Relaxed structures from a DFT study of atomic C adsorbed on Ru/Si-terminated CsCl-type RuSi(110)

They can include metastable forms and reference structures, such as a clean host or a free molecule. Learned potentials proposed many of the starting structures, and made any amorphous part.

A slab (CRu32Si32), relaxed in rev-vdW-DF2 with the first 32 atoms held:
65
Lattice="10.1525 0 0 -3.3842 9.5719 0 0 0 20" pbc="T T F"
Ru 0.846 1.196 6
Si 3.384 1.196 6
Ru 5.922 1.196 6
Si 8.46 1.196 6
Si 0 3.59 6
Ru 2.538 3.59 6
Si 5.076 3.59 6
Ru 7.614 3.59 6
Ru -0.846 5.982 6
Si 1.692 5.982 6
Ru 4.23 5.982 6
Si 6.768 5.982 6
Si -1.692 8.375 6
Ru 0.846 8.375 6
Si 3.384 8.375 6
Ru 5.922 8.375 6
Si 0 0 8.072
Ru 2.538 0 8.072
Si 5.076 0 8.072
Ru 7.614 0 8.072
Ru -0.846 2.393 8.072
Si 1.692 2.393 8.072
Ru 4.23 2.393 8.072
Si 6.768 2.393 8.072
Si -1.692 4.786 8.072
Ru 0.846 4.786 8.072
Si 3.384 4.786 8.072
Ru 5.922 4.786 8.072
Ru -2.538 7.179 8.072
Si 0 7.179 8.072
Ru 2.538 7.179 8.072
Si 5.076 7.179 8.072
Ru 0.834 1.205 10.069
Ru 5.924 1.199 10.107
Ru 2.538 3.589 10.089
Ru 7.614 3.589 10.079
Ru -0.848 5.98 10.107
Ru 4.242 5.974 10.069
Ru 0.846 8.376 10.092
Ru 5.922 8.375 10.089
Si 3.393 1.225 10.181
Si 8.468 1.203 10.171
Si -0.004 3.58 10.171
Si 5.08 3.599 10.171
Si 1.684 5.954 10.182
Si 6.761 5.976 10.171
Si -1.716 8.358 10.181
Si 3.408 8.393 10.181
Ru 7.65 0.021 12.128
Ru 2.465 0.053 12.088
Ru 4.238 2.434 12.128
Ru 9.3 2.398 12.122
Ru 0.839 4.746 12.128
Ru 5.929 4.782 12.122
Ru 2.612 7.128 12.088
Ru 7.579 7.159 12.128
Si 0.023 0.003 12.272
Si 1.698 2.371 12.273
Si 6.805 2.445 12.291
Si 8.424 4.735 12.291
Si 3.379 4.809 12.272
Si 5.054 7.177 12.273
C 0.846 8.375 12.28
Si 5.279 0.286 12.427
Si -0.202 6.894 12.424

A slab (CRu32Si32), relaxed in rev-vdW-DF2 with the first 32 atoms held:
65
Lattice="10.1525 0 0 -3.3842 9.5719 0 0 0 20" pbc="T T F"
Ru 0.846 1.196 6
Si 3.384 1.196 6
Ru 5.922 1.196 6
Si 8.46 1.196 6
Si 0 3.59 6
Ru 2.538 3.59 6
Si 5.076 3.59 6
Ru 7.614 3.59 6
Ru -0.846 5.982 6
Si 1.692 5.982 6
Ru 4.23 5.982 6
Si 6.768 5.982 6
Si -1.692 8.375 6
Ru 0.846 8.375 6
Si 3.384 8.375 6
Ru 5.922 8.375 6
Si 0 0 8.072
Ru 2.538 0 8.072
Si 5.076 0 8.072
Ru 7.614 0 8.072
Ru -0.846 2.393 8.072
Si 1.692 2.393 8.072
Ru 4.23 2.393 8.072
Si 6.768 2.393 8.072
Si -1.692 4.786 8.072
Ru 0.846 4.786 8.072
Si 3.384 4.786 8.072
Ru 5.922 4.786 8.072
Ru -2.538 7.179 8.072
Si 0 7.179 8.072
Ru 2.538 7.179 8.072
Si 5.076 7.179 8.072
Ru 0.834 1.194 10.082
Ru 5.933 1.197 10.086
Si -0.013 3.568 10.144
Ru 2.538 3.598 10.105
Ru 7.617 3.578 10.086
Ru -0.856 5.964 10.09
Ru 4.221 5.979 10.105
Ru 0.859 8.39 10.091
Si 3.4 8.395 10.144
Ru 5.92 8.386 10.082
Si 3.387 1.21 10.162
Si 8.454 1.201 10.193
Si 5.098 3.574 10.181
Si 1.661 6.004 10.164
Si 6.757 5.975 10.162
Si -1.668 8.358 10.214
Ru 2.486 0.076 12.14
Ru -0.823 2.433 12.124
Ru 4.265 2.356 12.124
Ru 5.969 4.766 12.124
Ru 7.526 7.203 12.139
Ru 4.2 9.538 12.124
Si 10.103 0.035 12.18
Si 6.794 2.376 12.242
Si 3.49 4.712 12.184
Ru 0.917 4.783 12.173
Si -1.644 4.877 12.234
Ru 2.566 7.113 12.173
Si 1.623 9.497 12.234
Si 1.736 2.434 12.37
Si 5.053 7.125 12.37
C 0.986 6.482 13.12
Si -0.518 7.546 13.082
